Relaxed structures from a DFT study of O2 adsorbed on amorphous SiO2 with 2.1 OSiMe3 and 2.1 OH per nm²

They can include metastable forms and reference structures, such as a clean host or a free molecule. Learned potentials proposed many of the starting structures, and made any amorphous part.

A slab (C9H36O62Si32, net moment 2 μB), relaxed in r2SCAN+rVV10 with the first 34 atoms held:
139
Lattice="12.0481 0 0 -0.1842 12.0409 0 0 0 31" pbc="T T F"
H 6.495 8.504 5
H 1.397 2.37 5.221
H 5.891 4.253 5.189
H 11.44 11.547 5.236
O 0.269 11.591 5.618
O 0.771 2.226 5.933
O 8.161 3.645 6.092
H 10.633 4.226 6.212
Si 6.606 3.958 6.436
Si 6.571 8.685 6.449
Si 0.771 0.764 6.654
O 7.192 10.182 6.744
H 2.94 4.14 6.884
Si 9.444 3.98 7.027
O 5.941 2.668 7.147
O 7.549 7.546 7.092
O 5.076 8.57 7.086
O 2.237 0.405 7.21
O 6.488 5.182 7.481
O 9.145 0.083 7.704
O 11.695 0.874 7.784
O 9.067 5.368 7.81
O 3.884 10.753 7.875
O 9.703 2.679 7.951
Si 7.654 6.183 7.968
Si 7.948 10.878 8
Si 3.326 0.06 8.346
Si 10.2 1.178 8.301
Si 4.285 9.267 8.312
O 8.806 9.659 8.647
O 2.967 8.441 8.835
O 6.863 11.426 9.101
O 5.329 9.28 9.562
O 2.308 11.819 9.685
Si 3.015 4.296 8.332
O 3.022 5.893 8.453
O 4.473 1.161 8.66
Si 5.365 2.513 8.666
O 4.384 3.743 8.991
O 1.806 3.604 9.163
O 7.318 6.438 9.529
Si 2.855 7.017 9.57
O 6.536 2.61 9.801
O 10.338 1.094 9.907
Si 9.202 9.472 10.21
O 1.413 6.78 10.273
O 10.681 10.022 10.472
O 11.738 3.254 10.567
O 4.143 7.022 10.572
Si 1.306 3.317 10.681
O 9.01 7.963 10.721
Si 7.102 11.478 10.7
O 9.042 3.164 10.79
Si 10.456 2.35 10.937
Si 4.967 8.394 10.91
Si 7.606 2.429 11.007
Si 7.667 7.078 10.966
Si 2.011 0.294 11.138
O 7.939 0.849 11.08
O 8.176 10.352 11.103
O 1.982 1.928 11.221
O 0.319 11.836 11.366
O 6.412 7.986 11.504
O 1.695 4.58 11.654
Si 1.167 6.127 11.745
O 5.845 11.27 11.695
O 3.962 9.244 11.845
Si 11.407 10.62 11.786
O 7.964 6.005 12.12
O 11.7 6.162 12.326
O 0.241 9.379 12.326
O 2.759 11.62 12.264
O 10.716 1.828 12.436
O 7.097 2.77 12.51
O 1.942 7.196 12.711
O 10.306 11.25 12.824
Si 3.359 10.268 12.945
Si 1.143 8.486 13.339
H 7.956 10.246 13.298
Si 5.948 11.224 13.341
Si 10.285 0.701 13.506
H 4.273 3.366 13.728
Si 8.306 6.246 13.708
Si 7.332 1.846 13.846
H 5.244 4.841 13.831
O 9.714 7.061 13.794
O 7.147 10.241 13.826
O 6.211 0.691 13.882
O 8.747 1.056 13.902
Si 11.242 6.565 13.86
O 2.27 9.507 13.877
O 4.567 10.656 13.932
H 6.987 8.014 14.211
C 4.649 4.132 14.412
O 8.592 4.862 14.449
O 7.132 7.088 14.439
O 0.097 7.841 14.385
H 7.941 4.201 14.73
O 11.193 0.755 14.821
H 3.786 4.68 14.801
O 11.521 5.33 14.828
O 7.074 2.788 15.132
H 10.62 9.654 15.247
H 0.476 2.649 15.734
H 9.127 10.49 15.69
Si 5.642 3.398 15.805
H 1.867 3.729 15.825
H 1.309 10.99 15.759
H 4.511 1.198 15.956
C 10.161 10.306 15.993
Si 11.101 11.896 16.228
C 0.929 3.454 16.316
Si 11.837 4.92 16.401
H 6.647 5.546 16.513
H 1.594 0.48 16.633
C 4.729 2.017 16.645
C 0.854 11.584 16.555
H 9.707 3.708 16.73
O 6.16 10.953 16.714
H 1.56 6.622 16.754
O 7.056 11.754 16.809
H 10.126 9.75 16.934
H 3.777 2.391 17.033
C 6.189 4.692 17.016
C 10.226 4.522 17.24
H 9.564 5.392 17.223
H 9.495 1.158 17.326
H 1.171 3.067 17.31
C 0.625 6.353 17.251
H -0.01 7.241 17.256
H 5.295 1.615 17.487
H 0.991 11.036 17.491
C 10.51 0.855 17.592
H 5.332 5.064 17.583
H 6.911 4.284 17.728
H 11.082 1.759 17.805
H 10.379 4.233 18.283
H 0.857 6.101 18.289
H 10.451 0.268 18.512

A slab (C9H36O62Si32, net moment 2 μB), relaxed in r2SCAN+rVV10 with the first 34 atoms held:
139
Lattice="12.0481 0 0 -0.1842 12.0409 0 0 0 31" pbc="T T F"
H 6.495 8.504 5
H 1.397 2.37 5.221
H 5.891 4.253 5.189
H 11.44 11.547 5.236
O 0.269 11.591 5.618
O 0.771 2.226 5.933
O 8.161 3.645 6.092
H 10.633 4.226 6.212
Si 6.606 3.958 6.436
Si 6.571 8.685 6.449
Si 0.771 0.764 6.654
O 7.192 10.182 6.744
H 2.94 4.14 6.884
Si 9.444 3.98 7.027
O 5.941 2.668 7.147
O 7.549 7.546 7.092
O 5.076 8.57 7.086
O 2.237 0.405 7.21
O 6.488 5.182 7.481
O 9.145 0.083 7.704
O 11.695 0.874 7.784
O 9.067 5.368 7.81
O 3.884 10.753 7.875
O 9.703 2.679 7.951
Si 7.654 6.183 7.968
Si 7.948 10.878 8
Si 3.326 0.06 8.346
Si 10.2 1.178 8.301
Si 4.285 9.267 8.312
O 8.806 9.659 8.647
O 2.967 8.441 8.835
O 6.863 11.426 9.101
O 5.329 9.28 9.562
O 2.308 11.819 9.685
Si 3.016 4.296 8.332
O 3.022 5.893 8.454
O 4.473 1.162 8.66
Si 5.365 2.513 8.666
O 4.385 3.743 8.991
O 1.806 3.603 9.162
O 7.318 6.439 9.528
Si 2.855 7.017 9.57
O 6.536 2.609 9.801
O 10.338 1.094 9.907
Si 9.202 9.472 10.21
O 1.413 6.78 10.274
O 10.681 10.023 10.473
O 11.738 3.255 10.566
O 4.143 7.022 10.571
Si 1.306 3.317 10.681
O 9.01 7.963 10.72
Si 7.101 11.478 10.7
O 9.042 3.164 10.79
Si 10.457 2.351 10.937
Si 4.967 8.394 10.91
Si 7.606 2.428 11.008
Si 7.667 7.078 10.965
Si 2.011 0.294 11.139
O 7.939 0.848 11.081
O 8.175 10.351 11.103
O 1.982 1.928 11.221
O 0.319 11.836 11.366
O 6.412 7.987 11.504
O 1.695 4.579 11.654
Si 1.167 6.126 11.746
O 5.845 11.269 11.695
O 3.961 9.244 11.845
Si 11.407 10.621 11.787
O 7.964 6.005 12.119
O 11.701 6.16 12.326
O 0.24 9.379 12.327
O 2.759 11.62 12.264
O 10.717 1.828 12.435
O 7.097 2.769 12.51
O 1.942 7.196 12.712
O 10.307 11.252 12.827
Si 3.359 10.268 12.945
Si 1.142 8.485 13.339
H 7.953 10.238 13.292
Si 5.949 11.221 13.341
Si 10.287 0.703 13.507
H 4.27 3.346 13.713
Si 8.305 6.245 13.707
Si 7.333 1.846 13.846
H 5.234 4.825 13.816
O 9.714 7.059 13.793
O 7.148 10.237 13.825
O 6.215 0.688 13.882
O 8.75 1.06 13.905
Si 11.242 6.563 13.861
O 2.27 9.506 13.877
O 4.567 10.655 13.932
H 6.99 8.016 14.211
C 4.639 4.115 14.397
O 8.587 4.859 14.446
O 7.131 7.088 14.438
O 0.096 7.84 14.385
H 7.934 4.202 14.732
O 11.197 0.76 14.821
H 3.772 4.66 14.78
O 11.521 5.33 14.83
O 7.07 2.787 15.132
H 10.636 9.657 15.25
H 0.503 2.665 15.746
H 9.141 10.49 15.692
H 1.322 11.001 15.746
Si 5.63 3.39 15.796
H 4.502 1.187 15.941
H 1.875 3.765 15.872
C 10.176 10.309 15.995
Si 11.114 11.901 16.227
C 0.932 3.474 16.341
Si 11.819 4.924 16.408
H 6.623 5.543 16.506
C 0.869 11.592 16.545
H 1.607 0.49 16.624
C 4.724 2.002 16.633
H 9.699 3.689 16.709
O 6.165 10.934 16.716
H 1.513 6.652 16.783
O 7.06 11.736 16.818
H 10.143 9.755 16.938
H 3.775 2.371 17.032
C 6.163 4.689 17.007
C 10.203 4.507 17.226
H 9.532 5.369 17.203
H 9.509 1.154 17.341
H 1.159 3.087 17.338
C 0.575 6.37 17.267
H -0.073 7.249 17.262
H 5.299 1.595 17.468
H 1.01 11.042 17.48
C 10.528 0.855 17.598
H 5.299 5.06 17.565
H 6.878 4.285 17.727
H 11.098 1.761 17.808
H 10.347 4.218 18.27
H 0.796 6.123 18.309
H 10.481 0.266 18.517

A slab (C9H36O62Si32, net moment 2 μB), relaxed in r2SCAN+rVV10 with the first 34 atoms held:
139
Lattice="12.0481 0 0 -0.1842 12.0409 0 0 0 31" pbc="T T F"
H 6.495 8.504 5
H 1.397 2.37 5.221
H 5.891 4.253 5.189
H 11.44 11.547 5.236
O 0.269 11.591 5.618
O 0.771 2.226 5.933
O 8.161 3.645 6.092
H 10.633 4.226 6.212
Si 6.606 3.958 6.436
Si 6.571 8.685 6.449
Si 0.771 0.764 6.654
O 7.192 10.182 6.744
H 2.94 4.14 6.884
Si 9.444 3.98 7.027
O 5.941 2.668 7.147
O 7.549 7.546 7.092
O 5.076 8.57 7.086
O 2.237 0.405 7.21
O 6.488 5.182 7.481
O 9.145 0.083 7.704
O 11.695 0.874 7.784
O 9.067 5.368 7.81
O 3.884 10.753 7.875
O 9.703 2.679 7.951
Si 7.654 6.183 7.968
Si 7.948 10.878 8
Si 3.326 0.06 8.346
Si 10.2 1.178 8.301
Si 4.285 9.267 8.312
O 8.806 9.659 8.647
O 2.967 8.441 8.835
O 6.863 11.426 9.101
O 5.329 9.28 9.562
O 2.308 11.819 9.685
Si 3.015 4.295 8.331
O 3.02 5.892 8.449
O 4.473 1.162 8.66
Si 5.366 2.514 8.668
O 4.385 3.745 8.99
O 1.806 3.6 9.161
O 7.324 6.432 9.532
Si 2.854 7.016 9.567
O 6.531 2.614 9.809
O 10.33 1.089 9.907
Si 9.206 9.471 10.21
O 1.41 6.778 10.265
O 10.688 10.014 10.472
O 11.735 3.25 10.558
O 4.142 7.019 10.567
Si 1.302 3.313 10.678
O 9.008 7.964 10.722
Si 7.102 11.475 10.699
O 9.039 3.162 10.792
Si 10.453 2.348 10.935
Si 4.963 8.393 10.907
Si 7.601 2.433 11.018
Si 7.664 7.08 10.969
Si 2.013 0.29 11.141
O 7.922 0.85 11.094
O 8.187 10.36 11.101
O 1.977 1.924 11.222
O 0.323 11.827 11.369
O 6.41 7.994 11.495
O 1.685 4.578 11.65
Si 1.158 6.126 11.736
O 5.844 11.245 11.687
O 3.949 9.239 11.838
Si 11.409 10.613 11.788
O 7.951 6.024 12.142
O 11.69 6.168 12.31
O 0.235 9.371 12.337
O 2.762 11.618 12.268
O 10.719 1.827 12.432
O 7.11 2.781 12.528
O 1.939 7.188 12.704
O 10.308 11.246 12.824
Si 3.36 10.261 12.946
Si 1.143 8.475 13.341
H 7.981 10.267 13.308
Si 5.954 11.206 13.331
Si 10.293 0.699 13.503
Si 8.264 6.327 13.729
Si 7.337 1.835 13.85
Si 11.236 6.555 13.85
O 9.715 7.065 13.805
O 7.159 10.226 13.815
O 6.226 0.673 13.857
O 8.756 1.049 13.903
O 2.27 9.498 13.878
O 4.577 10.636 13.928
H 7.051 8.202 14.151
O 7.135 7.27 14.395
O 0.102 7.82 14.386
O 8.447 4.97 14.554
H 7.777 4.291 14.71
O 11.21 0.757 14.814
H 4.723 4.699 14.758
O 11.508 5.302 14.796
O 7.073 2.747 15.149
H 4.024 1.748 15.202
H 10.664 9.643 15.238
H 0.598 2.646 15.637
H 9.164 10.477 15.649
H 1.946 3.781 15.746
H 1.335 10.975 15.717
C 5.122 4.722 15.776
H 5.847 5.537 15.826
C 10.193 10.299 15.972
C 4.519 1.769 16.175
C 1.021 3.458 16.232
Si 11.135 11.887 16.211
Si 5.84 3.076 16.25
H 4.896 0.765 16.375
Si 11.879 4.882 16.356
H 4.294 4.974 16.445
C 0.89 11.57 16.517
H 1.633 0.465 16.585
H 9.778 3.629 16.675
H 1.561 6.627 16.702
O 7.076 11.702 16.698
H 3.759 2.001 16.927
H 10.143 9.747 16.916
H 1.283 3.063 17.217
C 10.291 4.431 17.209
H 9.62 5.293 17.222
C 0.642 6.327 17.21
H -0.016 7.199 17.238
H 9.555 1.16 17.351
H 1.035 11.024 17.453
C 10.569 0.836 17.598
H 11.158 1.729 17.813
O 7.224 11.146 17.758
C 6.654 3.133 17.918
H 7.465 3.865 17.931
H 7.073 2.163 18.194
H 10.456 4.11 18.24
H 0.897 6.067 18.241
H 10.517 0.239 18.513
H 5.934 3.417 18.69

A slab (C9H36O62Si32, net moment 2 μB), relaxed in r2SCAN+rVV10 with the first 34 atoms held:
139
Lattice="12.0481 0 0 -0.1842 12.0409 0 0 0 31" pbc="T T F"
H 6.495 8.504 5
H 1.397 2.37 5.221
H 5.891 4.253 5.189
H 11.44 11.547 5.236
O 0.269 11.591 5.618
O 0.771 2.226 5.933
O 8.161 3.645 6.092
H 10.633 4.226 6.212
Si 6.606 3.958 6.436
Si 6.571 8.685 6.449
Si 0.771 0.764 6.654
O 7.192 10.182 6.744
H 2.94 4.14 6.884
Si 9.444 3.98 7.027
O 5.941 2.668 7.147
O 7.549 7.546 7.092
O 5.076 8.57 7.086
O 2.237 0.405 7.21
O 6.488 5.182 7.481
O 9.145 0.083 7.704
O 11.695 0.874 7.784
O 9.067 5.368 7.81
O 3.884 10.753 7.875
O 9.703 2.679 7.951
Si 7.654 6.183 7.968
Si 7.948 10.878 8
Si 3.326 0.06 8.346
Si 10.2 1.178 8.301
Si 4.285 9.267 8.312
O 8.806 9.659 8.647
O 2.967 8.441 8.835
O 6.863 11.426 9.101
O 5.329 9.28 9.562
O 2.308 11.819 9.685
Si 3.015 4.296 8.331
O 3.017 5.893 8.455
O 4.472 1.163 8.66
Si 5.364 2.514 8.665
O 4.385 3.745 8.99
O 1.808 3.599 9.161
O 7.316 6.439 9.527
Si 2.852 7.018 9.572
O 6.537 2.611 9.796
O 10.339 1.094 9.907
Si 9.203 9.474 10.211
O 1.41 6.78 10.277
O 10.68 10.025 10.482
O 11.74 3.256 10.563
O 4.141 7.022 10.571
Si 1.307 3.316 10.68
O 9.011 7.964 10.717
Si 7.102 11.478 10.701
O 9.043 3.166 10.785
Si 10.457 2.354 10.934
Si 4.968 8.393 10.909
Si 7.607 2.431 11.002
Si 7.668 7.08 10.962
Si 2.012 0.292 11.14
O 7.936 0.85 11.08
O 8.177 10.354 11.104
O 1.981 1.925 11.222
O 0.321 11.832 11.373
O 6.413 7.986 11.502
O 1.698 4.578 11.652
Si 1.166 6.124 11.749
O 5.847 11.265 11.698
O 3.964 9.242 11.846
Si 11.403 10.623 11.798
O 7.97 6.006 12.113
O 11.703 6.149 12.339
O 0.226 9.377 12.348
O 2.761 11.618 12.264
O 10.718 1.836 12.434
O 7.096 2.777 12.502
O 1.941 7.196 12.711
O 10.308 11.263 12.839
Si 3.361 10.265 12.946
Si 1.14 8.48 13.347
Si 5.949 11.225 13.344
H 7.975 10.273 13.353
Si 10.286 0.718 13.512
H 4.264 3.295 13.687
Si 8.299 6.259 13.701
Si 7.329 1.855 13.838
H 5.183 4.802 13.807
O 9.713 7.064 13.795
O 7.143 10.241 13.842
O 6.213 0.695 13.874
O 8.747 1.071 13.902
Si 11.238 6.555 13.871
O 2.271 9.502 13.877
O 4.567 10.656 13.934
H 6.982 8.039 14.177
C 4.602 4.072 14.378
O 7.119 7.112 14.409
O 0.104 7.823 14.397
O 8.565 4.879 14.455
H 7.911 4.218 14.73
O 11.189 0.79 14.831
H 3.715 4.589 14.752
O 11.494 5.317 14.842
O 7.057 2.798 15.12
H 10.629 9.687 15.188
H 1.389 11.068 15.622
H 0.654 2.742 15.785
Si 5.604 3.37 15.78
H 9.184 10.485 15.822
H 4.458 1.181 15.899
C 10.248 10.307 16.001
H 1.91 3.953 16.055
Si 11.181 11.905 16.211
C 0.96 3.567 16.432
Si 11.713 4.904 16.433
H 1.671 0.533 16.539
H 6.553 5.544 16.47
C 0.952 11.625 16.453
C 4.741 1.954 16.615
H 9.714 3.454 16.575
H 10.326 9.718 16.919
C 6.108 4.689 16.984
H 1.196 6.786 16.97
H 3.83 2.306 17.107
C 10.1 4.308 17.135
H 9.348 5.098 17.085
O 8.53 7.59 17.189
O 7.589 8.339 17.249
H 11.569 7.215 17.311
H 5.375 1.495 17.377
H 1.135 3.171 17.436
C 0.253 6.405 17.369
H 1.139 11.052 17.364
H 9.586 1.036 17.473
H 5.238 5.053 17.536
C 10.638 0.796 17.646
H 6.832 4.308 17.709
H 11.167 1.73 17.838
H 10.214 4.01 18.18
H 0.404 6.167 18.425
H 10.694 0.186 18.552

A slab (C9H36O62Si32), relaxed in r2SCAN+rVV10 with the first 34 atoms held:
139
Lattice="12.0481 0 0 -0.1842 12.0409 0 0 0 31" pbc="T T F"
H 6.495 8.504 5
H 1.397 2.37 5.221
H 5.891 4.253 5.189
H 11.44 11.547 5.236
O 0.269 11.591 5.618
O 0.771 2.226 5.933
O 8.161 3.645 6.092
H 10.633 4.226 6.212
Si 6.606 3.958 6.436
Si 6.571 8.685 6.449
Si 0.771 0.764 6.654
O 7.192 10.182 6.744
H 2.94 4.14 6.884
Si 9.444 3.98 7.027
O 5.941 2.668 7.147
O 7.549 7.546 7.092
O 5.076 8.57 7.086
O 2.237 0.405 7.21
O 6.488 5.182 7.481
O 9.145 0.083 7.704
O 11.695 0.874 7.784
O 9.067 5.368 7.81
O 3.884 10.753 7.875
O 9.703 2.679 7.951
Si 7.654 6.183 7.968
Si 7.948 10.878 8
Si 3.326 0.06 8.346
Si 10.2 1.178 8.301
Si 4.285 9.267 8.312
O 8.806 9.659 8.647
O 2.967 8.441 8.835
O 6.863 11.426 9.101
O 5.329 9.28 9.562
O 2.308 11.819 9.685
Si 3.011 4.295 8.331
O 3.014 5.891 8.457
O 4.473 1.162 8.66
Si 5.364 2.514 8.666
O 4.38 3.743 8.99
O 1.8 3.6 9.159
O 7.321 6.438 9.53
Si 2.855 7.019 9.571
O 6.537 2.62 9.797
O 10.338 1.091 9.906
Si 9.205 9.472 10.21
O 1.412 6.792 10.277
O 10.687 10.018 10.465
O 11.736 3.253 10.573
O 4.144 7.022 10.571
Si 1.303 3.315 10.678
O 9.011 7.965 10.723
Si 7.103 11.476 10.701
O 9.044 3.161 10.798
Si 10.456 2.344 10.941
Si 4.968 8.394 10.911
Si 7.604 2.431 11.004
Si 7.669 7.077 10.968
Si 2.015 0.294 11.14
O 7.934 0.851 11.068
O 8.183 10.356 11.103
O 1.982 1.929 11.222
O 0.324 11.831 11.366
O 6.412 7.984 11.506
O 1.692 4.584 11.646
Si 1.165 6.133 11.744
O 5.852 11.262 11.702
O 3.959 9.242 11.845
Si 11.42 10.607 11.779
O 7.97 6.003 12.121
O 11.7 6.169 12.328
O 0.261 9.363 12.3
O 2.766 11.622 12.264
O 10.723 1.808 12.434
O 7.09 2.766 12.506
O 1.946 7.185 12.725
O 10.325 11.225 12.829
Si 3.36 10.268 12.947
Si 1.148 8.487 13.338
H 7.964 10.258 13.332
Si 5.948 11.22 13.349
Si 10.278 0.677 13.495
Si 8.312 6.225 13.711
O 8.727 1.008 13.848
Si 7.332 1.829 13.83
H 4.434 3.518 13.762
O 9.716 7.043 13.811
O 7.146 10.242 13.845
O 6.193 0.692 13.882
Si 11.248 6.573 13.868
O 2.268 9.511 13.88
O 4.568 10.646 13.936
H 1.846 3.564 14.028
H 5.359 4.999 14.058
H 6.983 7.979 14.229
O 8.611 4.837 14.441
O 0.095 7.854 14.383
C 4.762 4.218 14.535
O 7.133 7.052 14.452
H 0.619 2.479 14.693
H 7.973 4.154 14.703
O 11.146 0.754 14.832
O 11.532 5.343 14.847
H 3.873 4.697 14.948
C 1.375 3.221 14.951
O 7.129 2.761 15.13
H 2.142 2.732 15.554
H 2.382 6.362 15.553
Si 0.611 4.657 15.826
H 11.193 9.821 15.757
H 9.474 10.221 15.756
H 4.423 1.259 15.876
Si 5.731 3.364 15.871
C 10.421 10.389 16.279
Si 11.006 0.162 16.39
C 1.823 5.939 16.391
H 1.417 0.074 16.619
C 4.812 1.942 16.634
H 6.865 5.397 16.703
H 8.653 0.815 16.809
H 9.532 4.945 16.762
H 1.31 6.756 16.899
H 9.767 2.161 17.094
O 11.857 3.985 17.131
H 2.54 5.502 17.09
C 0.59 0.465 17.218
C 9.626 1.087 17.226
H 3.97 2.303 17.231
C 6.334 4.557 17.157
H 5.464 1.37 17.299
H 10.316 9.958 17.279
H 0.75 1.533 17.378
H 5.492 4.966 17.721
C 9.896 5.005 17.791
O 11.3 5.159 17.832
H 7.002 4.063 17.866
H 0.44 12.014 18.193
H 9.605 0.877 18.298
H 9.513 5.909 18.27
H 9.585 4.126 18.362

A slab (C9H36O62Si32, net moment 2 μB), relaxed in r2SCAN+rVV10 with the first 34 atoms held:
139
Lattice="12.0481 0 0 -0.1842 12.0409 0 0 0 31" pbc="T T F"
H 6.495 8.504 5
H 1.397 2.37 5.221
H 5.891 4.253 5.189
H 11.44 11.547 5.236
O 0.269 11.591 5.618
O 0.771 2.226 5.933
O 8.161 3.645 6.092
H 10.633 4.226 6.212
Si 6.606 3.958 6.436
Si 6.571 8.685 6.449
Si 0.771 0.764 6.654
O 7.192 10.182 6.744
H 2.94 4.14 6.884
Si 9.444 3.98 7.027
O 5.941 2.668 7.147
O 7.549 7.546 7.092
O 5.076 8.57 7.086
O 2.237 0.405 7.21
O 6.488 5.182 7.481
O 9.145 0.083 7.704
O 11.695 0.874 7.784
O 9.067 5.368 7.81
O 3.884 10.753 7.875
O 9.703 2.679 7.951
Si 7.654 6.183 7.968
Si 7.948 10.878 8
Si 3.326 0.06 8.346
Si 10.2 1.178 8.301
Si 4.285 9.267 8.312
O 8.806 9.659 8.647
O 2.967 8.441 8.835
O 6.863 11.426 9.101
O 5.329 9.28 9.562
O 2.308 11.819 9.685
Si 3.017 4.297 8.331
O 3.023 5.894 8.454
O 4.473 1.162 8.66
Si 5.365 2.513 8.665
O 4.386 3.744 8.991
O 1.807 3.605 9.162
O 7.32 6.438 9.529
Si 2.854 7.018 9.571
O 6.539 2.609 9.795
O 10.341 1.095 9.907
Si 9.204 9.473 10.21
O 1.412 6.779 10.274
O 10.681 10.027 10.473
O 11.741 3.258 10.565
O 4.141 7.024 10.573
Si 1.309 3.32 10.681
O 9.013 7.964 10.72
Si 7.103 11.477 10.701
O 9.045 3.165 10.785
Si 10.459 2.354 10.935
Si 4.968 8.395 10.911
Si 7.609 2.429 11.001
Si 7.669 7.08 10.965
Si 2.013 0.296 11.139
O 7.94 0.849 11.079
O 8.177 10.352 11.103
O 1.983 1.929 11.22
O 0.322 11.836 11.371
O 6.413 7.986 11.503
O 1.7 4.582 11.654
Si 1.169 6.128 11.748
O 5.848 11.266 11.698
O 3.963 9.245 11.847
Si 11.404 10.624 11.79
O 7.969 6.009 12.121
O 11.706 6.155 12.337
O 0.23 9.38 12.333
O 2.766 11.626 12.262
O 10.72 1.834 12.434
O 7.098 2.774 12.501
O 1.942 7.203 12.708
O 10.304 11.259 12.826
Si 3.361 10.272 12.944
Si 1.142 8.489 13.341
H 7.968 10.257 13.333
Si 5.951 11.222 13.343
Si 10.286 0.711 13.507
H 4.282 3.157 13.623
H 5.115 4.714 13.722
Si 8.306 6.253 13.709
Si 7.332 1.854 13.838
O 9.72 7.059 13.798
O 7.144 10.236 13.837
O 6.219 0.691 13.876
O 8.75 1.073 13.905
Si 11.248 6.562 13.87
O 2.265 9.517 13.875
O 4.568 10.657 13.934
H 7.011 8.042 14.207
C 4.563 3.968 14.3
O 7.137 7.111 14.43
O 0.102 7.84 14.391
O 8.573 4.869 14.457
H 3.642 4.445 14.643
H 7.913 4.217 14.739
O 11.193 0.765 14.823
O 11.523 5.332 14.845
O 7.049 2.799 15.118
O 4.054 7.263 15.097
H 10.568 9.683 15.223
Si 5.57 3.352 15.74
H 0.506 2.685 15.785
H 9.099 10.512 15.758
H 1.303 10.996 15.76
H 4.476 1.14 15.92
O 4.526 7.994 15.932
H 1.877 3.781 15.964
C 10.148 10.321 16.003
Si 11.098 11.907 16.23
C 0.916 3.491 16.398
Si 11.805 4.945 16.432
H 6.458 5.574 16.383
H 1.592 0.488 16.628
C 4.739 1.94 16.614
C 0.851 11.592 16.555
H 9.68 3.717 16.729
H 1.5 6.671 16.794
C 6.014 4.724 16.907
H 10.161 9.745 16.933
H 3.82 2.283 17.095
C 10.181 4.54 17.24
H 9.511 5.403 17.202
H 9.468 1.115 17.346
C 0.56 6.397 17.28
H -0.085 7.279 17.263
H 5.383 1.519 17.39
H 1.107 3.099 17.4
H 5.119 5.085 17.421
H 0.989 11.047 17.493
C 10.501 0.86 17.595
H 6.721 4.381 17.666
H 11.039 1.79 17.782
H 10.318 4.263 18.289
H 0.778 6.161 18.325
H 10.487 0.286 18.525

A slab (C9H36O62Si32), relaxed in r2SCAN+rVV10 with the first 34 atoms held:
139
Lattice="12.0481 0 0 -0.1842 12.0409 0 0 0 31" pbc="T T F"
H 6.495 8.504 5
H 1.397 2.37 5.221
H 5.891 4.253 5.189
H 11.44 11.547 5.236
O 0.269 11.591 5.618
O 0.771 2.226 5.933
O 8.161 3.645 6.092
H 10.633 4.226 6.212
Si 6.606 3.958 6.436
Si 6.571 8.685 6.449
Si 0.771 0.764 6.654
O 7.192 10.182 6.744
H 2.94 4.14 6.884
Si 9.444 3.98 7.027
O 5.941 2.668 7.147
O 7.549 7.546 7.092
O 5.076 8.57 7.086
O 2.237 0.405 7.21
O 6.488 5.182 7.481
O 9.145 0.083 7.704
O 11.695 0.874 7.784
O 9.067 5.368 7.81
O 3.884 10.753 7.875
O 9.703 2.679 7.951
Si 7.654 6.183 7.968
Si 7.948 10.878 8
Si 3.326 0.06 8.346
Si 10.2 1.178 8.301
Si 4.285 9.267 8.312
O 8.806 9.659 8.647
O 2.967 8.441 8.835
O 6.863 11.426 9.101
O 5.329 9.28 9.562
O 2.308 11.819 9.685
Si 3.017 4.298 8.331
O 3.032 5.895 8.449
O 4.473 1.161 8.66
Si 5.365 2.512 8.665
O 4.384 3.741 8.991
O 1.805 3.613 9.166
O 7.323 6.435 9.532
Si 2.859 7.017 9.568
O 6.539 2.61 9.795
O 10.338 1.093 9.907
Si 9.203 9.471 10.21
O 1.416 6.776 10.267
O 10.683 10.021 10.464
O 11.738 3.254 10.568
O 4.144 7.023 10.572
Si 1.305 3.322 10.683
O 9.011 7.963 10.723
Si 7.103 11.477 10.7
O 9.044 3.164 10.788
Si 10.457 2.35 10.937
Si 4.969 8.394 10.91
Si 7.607 2.43 11.002
Si 7.67 7.075 10.97
Si 2.01 0.298 11.137
O 7.939 0.849 11.079
O 8.176 10.351 11.102
O 1.984 1.932 11.219
O 0.317 11.843 11.363
O 6.413 7.984 11.504
O 1.687 4.584 11.66
Si 1.166 6.134 11.742
O 5.847 11.269 11.697
O 3.964 9.246 11.845
Si 11.407 10.623 11.777
O 7.967 6.008 12.131
O 11.696 6.187 12.311
O 0.247 9.388 12.317
O 2.76 11.625 12.262
O 10.716 1.827 12.436
O 7.094 2.776 12.501
O 1.943 7.204 12.705
O 10.297 11.247 12.81
Si 3.36 10.273 12.941
Si 1.143 8.492 13.333
H 7.965 10.263 13.335
Si 5.947 11.228 13.343
Si 10.274 0.694 13.497
H 4.279 3.409 13.682
Si 8.304 6.256 13.721
Si 7.325 1.854 13.837
H 5.236 4.888 13.84
O 9.717 7.062 13.804
O 7.141 10.243 13.837
O 6.206 0.697 13.877
O 8.739 1.06 13.893
Si 11.248 6.581 13.851
O 2.27 9.513 13.874
O 4.566 10.658 13.933
H 7.005 8.042 14.201
C 4.638 4.158 14.393
O 7.132 7.114 14.436
O 0.091 7.859 14.38
O 8.582 4.882 14.486
H 7.929 4.207 14.734
O 11.175 0.73 14.817
H 3.768 4.688 14.792
O 11.545 5.328 14.794
O 7.064 2.801 15.118
H 10.442 9.688 15.243
H 1.871 3.526 15.449
H 0.406 2.545 15.506
H 4.386 1.25 15.843
Si 5.617 3.398 15.78
H 9.003 10.554 15.798
H 1.214 10.883 15.769
H 3.621 7.459 15.935
C 0.98 3.303 16.039
C 10.049 10.334 16.03
O 2.16 6.138 16.187
Si 11.052 11.889 16.236
Si -0.01 4.84 16.279
H 2.049 8.2 16.361
H 6.635 5.521 16.54
H 1.575 0.375 16.623
C 4.719 1.983 16.58
C 2.731 7.371 16.562
C 0.792 11.505 16.561
H 1.304 2.891 16.998
H 9.843 4.04 16.979
C 6.137 4.676 17.02
O 0.933 6.023 16.999
H 10.061 9.756 16.958
H 3.839 2.353 17.11
H 9.486 1.215 17.314
H 5.355 1.469 17.305
C 10.579 4.725 17.406
H 5.257 5.062 17.541
H 10.099 5.701 17.503
H 0.907 10.962 17.503
C 10.503 0.91 17.576
H 3.016 7.365 17.618
H 11.091 1.814 17.741
H 6.814 4.257 17.768
H 10.85 4.373 18.402
H 10.454 0.365 18.523
